Relaxed structures: P63/mmc NiSb(10-11) on P-3m1 Mg3Nb6O11(10-10)

4 cells of NiSb(10-11) on 2 of Mg3Nb6O11(10-10), with [1-210] along [0001]; the film is strained by −1.5% and −4.9% in the plane and +3.4% along its normal. The learned potential PET-MAD placed the film on the substrate, for up to three pairs of terminations. DFT then relaxed up to 6 Å on each side of the interface, with the rest of the substrate held and the rest of the film rigid, and the same atoms of each slab alone.

The interface (30 Mg, 60 Nb, 40 Ni, 110 O and 40 Sb atoms), relaxed in r2SCAN+rVV10:
280
Lattice="0 7.4452 0 -12.0625 0 0 0 0 53.76" pbc="T T F"
O -7.239 3.696 6.752
O -1.207 3.696 6.752
Nb -6.091 2.555 7.739
Nb -0.06 2.555 7.739
O -9.063 5.991 7.672
O -3.031 5.991 7.672
O -11.994 6.155 7.827
O -5.963 6.155 7.827
Mg -9.028 0.416 7.878
Mg -2.997 0.416 7.878
Nb -7.389 4.863 8.404
Nb -1.358 4.863 8.404
O -10.619 1.285 8.476
O -7.421 1.26 8.532
O -4.588 1.285 8.476
O -1.39 1.26 8.532
Nb -10.597 4.984 8.592
Nb -4.566 4.984 8.592
O -9.02 3.733 9.323
O -2.988 3.733 9.323
Mg -12.052 0.005 9.392
Mg -6.021 0.005 9.392
Nb -10.643 2.619 10.132
Nb -7.403 2.612 10.146
Nb -4.611 2.619 10.132
Nb -1.372 2.612 10.146
O -10.621 6.153 10.219
O -7.444 6.17 10.154
O -4.59 6.153 10.219
O -1.413 6.17 10.154
O -12.04 1.3 10.984
O -6.009 1.3 10.984
Nb -6.052 4.863 10.97
Nb -0.021 4.863 10.97
O -9.033 1.413 11.066
O -3.002 1.413 11.066
Mg -8.996 6.892 11.138
Mg -2.964 6.892 11.138
O -10.56 3.713 11.96
O -7.55 3.724 11.953
O -4.528 3.713 11.96
O -1.519 3.724 11.953
Mg -6.031 0.567 12.842
Mg 0 0.567 12.842
O -6.031 6.053 12.842
O 0 6.053 12.842
Nb -9.047 2.581 12.97
Nb -3.016 2.581 12.97
O -9.047 6.161 12.952
O -3.016 6.161 12.952
O -10.459 1.284 13.768
O -7.634 1.284 13.768
O -4.428 1.284 13.768
O -1.603 1.284 13.768
Nb -10.444 4.864 13.777
Nb -7.649 4.864 13.777
Nb -4.413 4.864 13.777
Nb -1.618 4.864 13.777
Mg -9.047 0 14.583
Mg -3.016 0 14.583
O -6.031 3.723 14.583
O 0 3.723 14.583
Nb -10.444 2.581 15.39
Nb -7.649 2.581 15.39
Nb -4.413 2.581 15.39
Nb -1.618 2.581 15.39
O -10.459 6.161 15.399
O -7.634 6.161 15.399
O -4.428 6.161 15.399
O -1.603 6.161 15.399
O -9.047 1.284 16.215
O -3.016 1.284 16.215
Nb -9.047 4.864 16.197
Nb -3.016 4.864 16.197
O -6.031 1.393 16.324
O 0 1.393 16.324
Mg -6.031 6.878 16.324
Mg 0 6.878 16.324
O -10.555 3.723 17.195
O -7.539 3.723 17.195
O -4.523 3.723 17.195
O -1.508 3.723 17.195
Mg -9.047 0.567 18.066
Mg -3.016 0.567 18.066
O -9.047 6.053 18.066
O -3.016 6.053 18.066
Nb -6.031 2.581 18.193
Nb 0 2.581 18.193
O -6.031 6.161 18.176
O 0 6.161 18.176
O -10.65 1.284 18.991
O -7.444 1.284 18.991
O -4.619 1.284 18.991
O -1.413 1.284 18.991
Nb -10.665 4.864 19
Nb -7.429 4.864 19
Nb -4.634 4.864 19
Nb -1.397 4.864 19
Mg -6.031 0 19.807
Mg 0 0 19.807
O -9.047 3.723 19.807
O -3.016 3.723 19.807
Nb -10.665 2.581 20.613
Nb -7.429 2.581 20.613
Nb -4.634 2.581 20.613
Nb -1.397 2.581 20.613
O -10.65 6.161 20.622
O -7.444 6.161 20.622
O -4.619 6.161 20.622
O -1.413 6.161 20.622
O -6.031 1.284 21.438
O 0 1.284 21.438
Nb -6.031 4.864 21.42
Nb 0 4.864 21.42
O -9.047 1.393 21.548
O -3.016 1.393 21.548
Mg -9.047 6.878 21.548
Mg -3.016 6.878 21.548
O -10.555 3.723 22.418
O -7.539 3.723 22.418
O -4.523 3.723 22.418
O -1.508 3.723 22.418
Mg -6.031 0.567 23.289
Mg 0 0.567 23.289
O -6.031 6.053 23.289
O 0 6.053 23.289
Nb -9.047 2.581 23.416
Nb -3.016 2.581 23.416
O -9.047 6.161 23.399
O -3.016 6.161 23.399
O -10.459 1.284 24.214
O -7.634 1.284 24.214
O -4.428 1.284 24.214
O -1.603 1.284 24.214
Nb -10.444 4.864 24.223
Nb -7.649 4.864 24.223
Nb -4.413 4.864 24.223
Nb -1.618 4.864 24.223
Mg -9.047 0 25.03
Mg -3.016 0 25.03
O -6.031 3.723 25.03
O 0 3.723 25.03
Nb -10.444 2.581 25.837
Nb -7.649 2.581 25.837
Nb -4.413 2.581 25.837
Nb -1.618 2.581 25.837
O -10.459 6.161 25.845
O -7.634 6.161 25.845
O -4.428 6.161 25.845
O -1.603 6.161 25.845
Nb -9.047 4.864 26.644
Nb -3.016 4.864 26.644
O -9.047 1.284 26.661
O -3.016 1.284 26.661
O -6.031 1.393 26.771
O 0 1.393 26.771
Mg -6.031 6.878 26.771
Mg 0 6.878 26.771
O -10.544 3.741 27.642
O -7.531 3.724 27.632
O -4.521 3.729 27.641
O -1.489 3.734 27.625
Mg -9.03 0.549 28.513
Mg -3.002 0.579 28.51
O -9.064 6.004 28.546
O -3.024 6.042 28.512
Nb -12.032 2.587 28.613
Nb -6.023 2.576 28.642
O -6.025 6.127 28.614
O -12.04 6.153 28.616
O -10.628 1.314 29.398
O -7.435 1.287 29.393
O -4.614 1.303 29.417
O -1.383 1.298 29.38
Nb -7.421 4.846 29.447
Nb -1.401 4.88 29.424
Nb -10.688 4.84 29.51
Nb -4.62 4.846 29.503
Mg -12.055 0.027 30.22
O -9.043 3.682 30.172
O -3 3.708 30.179
Mg -6.038 7.434 30.229
Nb -1.333 2.641 31.045
O -7.403 6.118 31.03
O -4.637 6.177 31.035
O -1.446 6.198 31.008
Nb -10.556 2.518 31.112
Nb -7.434 2.537 31.126
Nb -4.626 2.546 31.108
O -10.716 6.183 31.07
O -9.038 1.206 31.783
O -6.026 1.27 31.765
O -12.012 1.35 31.756
O -2.985 1.516 31.888
Mg -9.043 6.682 31.936
Mg -3.041 7.008 31.907
Nb -6.028 4.862 32.013
Nb -0.128 4.954 31.976
O -7.762 3.946 32.53
O -1.575 3.768 32.661
Ni -9.336 4.252 33.52
Ni -3.051 2.816 33.552
Ni -9.263 1.163 33.686
Ni -3.413 6.262 34.238
Sb -5.727 6.522 34.501
Sb -11.534 0.797 34.645
Sb -5.403 2.794 34.576
Sb -11.462 4.519 34.799
Ni -7.191 4.591 35.121
Ni -1.093 6.363 35.065
Sb -8.898 6.475 35.055
Sb -2.793 0.873 35.24
Ni -7.143 0.957 35.159
Ni -1.065 2.606 35.286
Sb -8.823 2.738 35.469
Sb -2.719 4.394 35.461
Ni -5.019 0.845 36.434
Ni -5.025 4.63 36.432
Ni -11.046 6.425 36.481
Ni -11.065 2.685 36.571
Sb -7.272 0.844 37.675
Sb -7.276 4.586 37.662
Sb -1.26 6.44 37.651
Sb -1.242 2.689 37.782
Ni -8.965 6.435 37.939
Ni -2.966 0.859 37.965
Ni -8.99 2.704 38.037
Ni -2.966 4.553 38.036
Sb -10.677 0.814 38.231
Sb -4.676 2.714 38.187
Sb -4.658 6.437 38.217
Sb -10.667 4.592 38.261
Ni -0.87 0.846 39.428
Ni -6.901 2.707 39.428
Ni -0.87 4.568 39.428
Ni -6.901 6.43 39.428
Sb -3.123 0.846 40.605
Sb -9.155 2.707 40.605
Sb -3.123 4.569 40.605
Sb -9.155 6.43 40.605
Ni -10.84 0.846 40.887
Ni -4.809 2.707 40.887
Ni -10.84 4.569 40.887
Ni -4.809 6.43 40.887
Sb -6.496 0.846 41.168
Sb -0.464 2.707 41.168
Sb -6.496 4.568 41.168
Sb -0.464 6.429 41.168
Ni -8.755 0.847 42.324
Ni -2.724 2.708 42.324
Ni -8.755 4.569 42.324
Ni -2.724 6.431 42.324
Sb -11.008 0.846 43.532
Sb -4.977 2.708 43.532
Sb -11.008 4.569 43.532
Sb -4.977 6.43 43.532
Ni -6.676 0.848 43.801
Ni -0.645 2.709 43.801
Ni -6.676 4.57 43.801
Ni -0.645 6.432 43.801
Sb -2.323 0.848 44.032
Sb -8.354 2.709 44.032
Sb -2.323 4.57 44.032
Sb -8.354 6.431 44.032
Ni -4.588 0.846 45.241
Ni -10.62 2.707 45.241
Ni -4.588 4.568 45.241
Ni -10.62 6.43 45.241
Sb -6.824 0.844 46.481
Ni -2.44 0.844 46.496
Ni -8.471 2.705 46.496
Sb -0.792 2.705 46.481
Sb -6.824 4.566 46.481
Ni -2.44 4.566 46.496
Ni -8.471 6.428 46.496
Sb -0.792 6.428 46.481
Sb -10.147 0.845 47.065
Sb -4.116 2.707 47.065
Sb -10.147 4.568 47.065
Sb -4.116 6.429 47.065

The strained slab of P63/mmc NiSb(10-11) alone (40 Ni and 40 Sb atoms), relaxed in r2SCAN+rVV10:
80
Lattice="0 7.4452 0 -12.0625 0 0 0 0 26.88" pbc="T T F"
Ni -9.258 0.838 6.825
Ni -3.227 2.7 6.826
Ni -9.259 4.559 6.825
Ni -3.227 6.419 6.825
Sb -11.578 0.837 7.559
Sb -5.547 2.699 7.559
Sb -11.578 4.56 7.559
Sb -5.547 6.421 7.559
Ni -7.144 0.837 8.157
Ni -1.113 2.698 8.158
Ni -7.144 4.56 8.157
Ni -1.113 6.421 8.157
Sb -2.81 0.837 8.303
Sb -8.84 2.698 8.306
Sb -2.809 4.56 8.306
Sb -8.841 6.421 8.304
Ni -5.049 0.838 9.462
Ni -11.08 2.699 9.462
Ni -5.049 4.56 9.462
Ni -11.08 6.422 9.462
Sb -7.283 0.838 10.677
Sb -1.252 2.699 10.677
Sb -7.283 4.561 10.677
Sb -1.252 6.422 10.677
Ni -2.957 0.838 10.939
Ni -8.988 2.699 10.94
Ni -2.957 4.561 10.94
Ni -8.988 6.422 10.94
Sb -10.691 0.838 11.185
Sb -4.66 2.699 11.185
Sb -10.691 4.561 11.185
Sb -4.66 6.422 11.185
Ni -0.875 0.838 12.389
Ni -6.906 2.699 12.389
Ni -0.875 4.561 12.389
Ni -6.906 6.422 12.389
Sb -3.128 0.839 13.566
Sb -9.159 2.7 13.566
Sb -3.128 4.561 13.566
Sb -9.159 6.423 13.566
Ni -10.845 0.839 13.848
Ni -4.813 2.7 13.848
Ni -10.845 4.561 13.848
Ni -4.813 6.422 13.848
Sb -6.5 0.838 14.129
Sb -0.469 2.699 14.129
Sb -6.5 4.561 14.129
Sb -0.469 6.422 14.129
Ni -8.759 0.839 15.285
Ni -2.728 2.701 15.285
Ni -8.759 4.562 15.285
Ni -2.728 6.423 15.285
Sb -11.012 0.839 16.492
Sb -4.981 2.7 16.492
Sb -11.012 4.561 16.492
Sb -4.981 6.423 16.492
Ni -6.681 0.84 16.762
Ni -0.65 2.702 16.762
Ni -6.681 4.563 16.762
Ni -0.65 6.424 16.762
Sb -2.327 0.84 16.993
Sb -8.358 2.701 16.993
Sb -2.327 4.563 16.993
Sb -8.358 6.424 16.993
Ni -4.593 0.838 18.202
Ni -10.624 2.7 18.202
Ni -4.593 4.561 18.202
Ni -10.624 6.422 18.202
Sb -6.828 0.836 19.442
Sb -0.797 2.698 19.442
Sb -6.828 4.559 19.442
Sb -0.797 6.42 19.442
Ni -2.444 0.836 19.457
Ni -8.476 2.698 19.457
Ni -2.444 4.559 19.457
Ni -8.476 6.42 19.457
Sb -10.152 0.838 20.026
Sb -4.12 2.699 20.026
Sb -10.152 4.56 20.026
Sb -4.12 6.422 20.026

The interface (30 Mg, 60 Nb, 40 Ni, 110 O and 40 Sb atoms), relaxed in r2SCAN+rVV10:
280
Lattice="0 7.4452 0 -12.0625 0 0 0 0 53.76" pbc="T T F"
O -7.239 3.696 6.55
O -1.207 3.696 6.55
Nb -6.091 2.555 7.538
Nb -0.06 2.555 7.538
O -9.063 5.991 7.471
O -3.031 5.991 7.471
O -11.994 6.155 7.626
O -5.963 6.155 7.626
Mg -9.028 0.416 7.676
Mg -2.997 0.416 7.676
Nb -7.389 4.863 8.203
Nb -1.358 4.863 8.203
O -10.619 1.285 8.274
O -7.421 1.26 8.331
O -4.588 1.285 8.274
O -1.39 1.26 8.331
Nb -10.597 4.984 8.39
Nb -4.566 4.984 8.39
O -9.02 3.733 9.121
O -2.988 3.733 9.121
Mg -12.052 0.005 9.191
Mg -6.021 0.005 9.191
Nb -10.643 2.619 9.93
Nb -7.403 2.612 9.944
Nb -4.611 2.619 9.93
Nb -1.372 2.612 9.944
O -10.621 6.153 10.017
O -7.444 6.17 9.952
O -4.59 6.153 10.017
O -1.413 6.17 9.952
O -12.04 1.3 10.783
O -6.009 1.3 10.783
Nb -6.052 4.863 10.768
Nb -0.021 4.863 10.768
O -9.033 1.413 10.865
O -3.002 1.413 10.865
Mg -8.996 6.892 10.937
Mg -2.964 6.892 10.937
O -10.56 3.713 11.758
O -7.55 3.724 11.751
O -4.528 3.713 11.758
O -1.519 3.724 11.751
Mg -6.031 0.567 12.641
Mg 0 0.567 12.641
O -6.031 6.053 12.641
O 0 6.053 12.641
Nb -9.047 2.581 12.768
Nb -3.016 2.581 12.768
O -9.047 6.161 12.751
O -3.016 6.161 12.751
O -10.459 1.284 13.566
O -7.634 1.284 13.566
O -4.428 1.284 13.566
O -1.603 1.284 13.566
Nb -10.444 4.864 13.575
Nb -7.649 4.864 13.575
Nb -4.413 4.864 13.575
Nb -1.618 4.864 13.575
Mg -9.047 0 14.382
Mg -3.016 0 14.382
O -6.031 3.723 14.382
O 0 3.723 14.382
Nb -10.444 2.581 15.189
Nb -7.649 2.581 15.189
Nb -4.413 2.581 15.189
Nb -1.618 2.581 15.189
O -10.459 6.161 15.197
O -7.634 6.161 15.197
O -4.428 6.161 15.197
O -1.603 6.161 15.197
O -9.047 1.284 16.013
O -3.016 1.284 16.013
Nb -9.047 4.864 15.995
Nb -3.016 4.864 15.995
O -6.031 1.393 16.123
O 0 1.393 16.123
Mg -6.031 6.878 16.123
Mg 0 6.878 16.123
O -10.555 3.723 16.993
O -7.539 3.723 16.993
O -4.523 3.723 16.993
O -1.508 3.723 16.993
Mg -9.047 0.567 17.864
Mg -3.016 0.567 17.864
O -9.047 6.053 17.864
O -3.016 6.053 17.864
Nb -6.031 2.581 17.991
Nb 0 2.581 17.991
O -6.031 6.161 17.974
O 0 6.161 17.974
O -10.65 1.284 18.79
O -7.444 1.284 18.79
O -4.619 1.284 18.79
O -1.413 1.284 18.79
Nb -10.665 4.864 18.798
Nb -7.429 4.864 18.798
Nb -4.634 4.864 18.798
Nb -1.397 4.864 18.798
Mg -6.031 0 19.605
Mg 0 0 19.605
O -9.047 3.723 19.605
O -3.016 3.723 19.605
Nb -10.665 2.581 20.412
Nb -7.429 2.581 20.412
Nb -4.634 2.581 20.412
Nb -1.397 2.581 20.412
O -10.65 6.161 20.42
O -7.444 6.161 20.42
O -4.619 6.161 20.42
O -1.413 6.161 20.42
O -6.031 1.284 21.236
O 0 1.284 21.236
Nb -6.031 4.864 21.219
Nb 0 4.864 21.219
O -9.047 1.393 21.346
O -3.016 1.393 21.346
Mg -9.047 6.878 21.346
Mg -3.016 6.878 21.346
O -10.555 3.723 22.217
O -7.539 3.723 22.217
O -4.523 3.723 22.217
O -1.508 3.723 22.217
Mg -6.031 0.567 23.087
Mg 0 0.567 23.087
O -6.031 6.053 23.087
O 0 6.053 23.087
Nb -9.047 2.581 23.215
Nb -3.016 2.581 23.215
O -9.047 6.161 23.197
O -3.016 6.161 23.197
O -10.459 1.284 24.013
O -7.634 1.284 24.013
O -4.428 1.284 24.013
O -1.603 1.284 24.013
Nb -10.444 4.864 24.021
Nb -7.649 4.864 24.021
Nb -4.413 4.864 24.021
Nb -1.618 4.864 24.021
Mg -9.047 0 24.828
Mg -3.016 0 24.828
O -6.031 3.723 24.828
O 0 3.723 24.828
Nb -10.444 2.581 25.635
Nb -7.649 2.581 25.635
Nb -4.413 2.581 25.635
Nb -1.618 2.581 25.635
O -10.459 6.161 25.644
O -7.634 6.161 25.644
O -4.428 6.161 25.644
O -1.603 6.161 25.644
Nb -9.047 4.864 26.442
Nb -3.016 4.864 26.442
O -9.047 1.284 26.459
O -3.016 1.284 26.459
O -6.031 1.393 26.569
O 0 1.393 26.569
Mg -6.031 6.878 26.569
Mg 0 6.878 26.569
O -10.532 3.739 27.446
O -7.542 3.733 27.448
O -1.495 3.729 27.421
O -4.509 3.733 27.455
Mg -2.975 0.533 28.313
Mg -9.037 0.569 28.314
O -9.035 6.037 28.326
O -3.062 5.995 28.339
Nb -12.037 2.586 28.421
Nb -6.026 2.604 28.396
O -12.056 6.144 28.418
O -6.019 6.123 28.41
O -4.615 1.291 29.136
O -1.362 1.29 29.147
O -10.639 1.315 29.203
O -7.409 1.293 29.169
Nb -1.395 4.842 29.23
Nb -4.657 4.816 29.332
Nb -10.665 4.868 29.302
Nb -7.427 4.863 29.257
Mg -6.032 0.012 29.936
Mg -0.001 0.005 30.028
O -3.016 3.665 29.985
O -9.038 3.751 30.066
O -1.421 6.134 30.814
O -7.465 6.216 30.847
O -4.64 6.211 30.819
Nb -4.454 2.378 30.87
Nb -10.652 2.565 30.878
Nb -7.429 2.586 30.851
Nb -1.369 2.552 30.879
O -10.674 6.173 30.879
O -2.958 1.211 31.35
O -5.963 1.326 31.462
O -8.973 1.447 31.478
O -12.041 1.293 31.563
Nb -0.093 4.895 31.75
Mg -9.086 6.991 31.741
Nb -6.103 5.071 31.804
Mg -3.002 6.779 31.776
O -1.7 3.787 32.441
O -6.985 3.535 32.565
Sb -10.573 3.653 34.023
Sb -4.519 1.831 34.127
Sb -4.441 5.538 34.147
Sb -10.6 7.338 34.184
Ni -6.301 3.678 34.408
Sb -1.763 3.62 34.609
Ni -0.172 5.5 34.618
Ni -6.174 7.357 34.577
Sb -1.824 7.383 34.552
Ni -0.157 1.775 34.702
Sb -7.939 5.62 34.663
Sb -7.819 1.723 34.817
Ni -4.005 3.668 35.827
Ni -10.063 1.82 35.879
Ni -10.094 5.492 35.932
Ni -4.029 7.409 35.895
Sb -6.33 3.664 36.982
Sb -0.269 1.821 37.149
Sb -0.304 5.515 37.108
Sb -6.303 7.393 37.084
Ni -1.958 7.4 37.323
Ni -8.002 1.793 37.411
Ni -7.988 5.538 37.361
Ni -1.984 3.661 37.458
Sb -3.674 1.82 37.589
Sb -3.664 5.529 37.603
Sb -9.715 7.381 37.624
Sb -9.694 3.667 37.651
Ni -5.905 1.827 38.809
Ni -5.919 5.51 38.806
Ni -11.963 7.383 38.824
Ni -11.957 3.673 38.857
Sb -8.191 1.806 39.985
Sb -2.16 3.667 39.985
Sb -8.191 5.529 39.985
Sb -2.16 7.39 39.985
Ni -3.845 1.806 40.268
Ni -9.877 3.667 40.268
Ni -3.845 5.529 40.268
Ni -9.877 7.39 40.268
Sb -11.564 1.806 40.548
Sb -5.532 3.667 40.548
Sb -11.564 5.528 40.548
Sb -5.532 7.389 40.548
Ni -1.754 1.806 41.727
Ni -7.786 3.667 41.727
Ni -1.754 5.528 41.727
Ni -7.786 7.39 41.727
Sb -4.006 1.806 42.91
Sb -10.037 3.667 42.91
Sb -4.006 5.529 42.91
Sb -10.037 7.39 42.91
Ni -11.722 1.806 43.171
Ni -5.69 3.667 43.171
Ni -11.722 5.529 43.171
Ni -5.69 7.39 43.171
Sb -7.401 1.806 43.42
Sb -1.369 3.667 43.42
Sb -7.401 5.529 43.42
Sb -1.369 7.39 43.42
Ni -9.644 1.806 44.643
Ni -3.613 3.667 44.643
Ni -9.644 5.528 44.643
Ni -3.613 7.39 44.643
Sb -11.908 1.804 45.79
Sb -5.877 3.665 45.79
Sb -11.908 5.526 45.79
Sb -5.877 7.388 45.79
Ni -7.561 1.803 45.955
Ni -1.53 3.665 45.955
Ni -7.561 5.526 45.955
Ni -1.53 7.388 45.955
Sb -3.11 1.806 46.53
Sb -9.141 3.667 46.53
Sb -3.11 5.528 46.53
Sb -9.141 7.39 46.53
Ni -5.414 1.804 47.264
Ni -11.445 3.665 47.264
Ni -5.414 5.526 47.264
Ni -11.445 7.388 47.264

The strained slab of P63/mmc NiSb(10-11) alone (40 Ni and 40 Sb atoms), relaxed in r2SCAN+rVV10:
80
Lattice="0 7.4452 0 -12.0625 0 0 0 0 26.88" pbc="T T F"
Sb -4.606 1.811 6.898
Sb -10.638 3.673 6.898
Sb -4.606 5.534 6.898
Sb -10.637 7.396 6.898
Sb -7.899 1.811 7.397
Sb -1.867 3.673 7.398
Sb -7.899 5.534 7.398
Sb -1.868 7.395 7.396
Ni -0.226 1.811 7.462
Ni -6.257 3.673 7.462
Ni -0.226 5.535 7.462
Ni -6.257 7.396 7.462
Ni -10.097 1.812 8.663
Ni -4.065 3.673 8.662
Ni -10.096 5.534 8.662
Ni -4.065 7.396 8.663
Sb -0.278 1.812 9.901
Sb -6.309 3.673 9.901
Sb -0.278 5.534 9.901
Sb -6.31 7.396 9.901
Ni -7.986 1.812 10.09
Ni -1.954 3.673 10.091
Ni -7.986 5.534 10.091
Ni -1.954 7.396 10.09
Sb -3.663 1.812 10.375
Sb -9.694 3.673 10.375
Sb -3.663 5.534 10.375
Sb -9.694 7.396 10.375
Ni -5.918 1.811 11.608
Ni -11.949 3.673 11.608
Ni -5.918 5.534 11.608
Ni -11.949 7.396 11.608
Sb -8.184 1.812 12.747
Sb -2.152 3.673 12.747
Sb -8.184 5.535 12.747
Sb -2.152 7.396 12.747
Ni -3.838 1.812 13.03
Ni -9.869 3.673 13.03
Ni -3.838 5.535 13.03
Ni -9.869 7.396 13.03
Sb -11.556 1.811 13.311
Sb -5.525 3.673 13.311
Sb -11.556 5.534 13.311
Sb -5.525 7.395 13.311
Ni -1.747 1.812 14.49
Ni -7.778 3.673 14.49
Ni -1.747 5.534 14.49
Ni -7.778 7.396 14.49
Sb -3.999 1.812 15.672
Sb -10.03 3.673 15.672
Sb -3.999 5.535 15.672
Sb -10.03 7.396 15.672
Ni -11.714 1.812 15.934
Ni -5.683 3.673 15.934
Ni -11.714 5.535 15.934
Ni -5.683 7.396 15.934
Sb -7.393 1.812 16.183
Sb -1.362 3.673 16.183
Sb -7.393 5.535 16.183
Sb -1.362 7.396 16.183
Ni -9.636 1.812 17.405
Ni -3.605 3.673 17.405
Ni -9.636 5.534 17.405
Ni -3.605 7.396 17.405
Sb -11.9 1.81 18.552
Sb -5.869 3.671 18.552
Sb -11.9 5.532 18.552
Sb -5.869 7.394 18.552
Ni -7.554 1.809 18.718
Ni -1.522 3.671 18.718
Ni -7.554 5.532 18.718
Ni -1.522 7.393 18.718
Sb -3.102 1.812 19.292
Sb -9.134 3.673 19.292
Sb -3.102 5.534 19.292
Sb -9.134 7.396 19.292
Ni -5.406 1.81 20.026
Ni -11.438 3.671 20.026
Ni -5.406 5.532 20.026
Ni -11.438 7.394 20.026
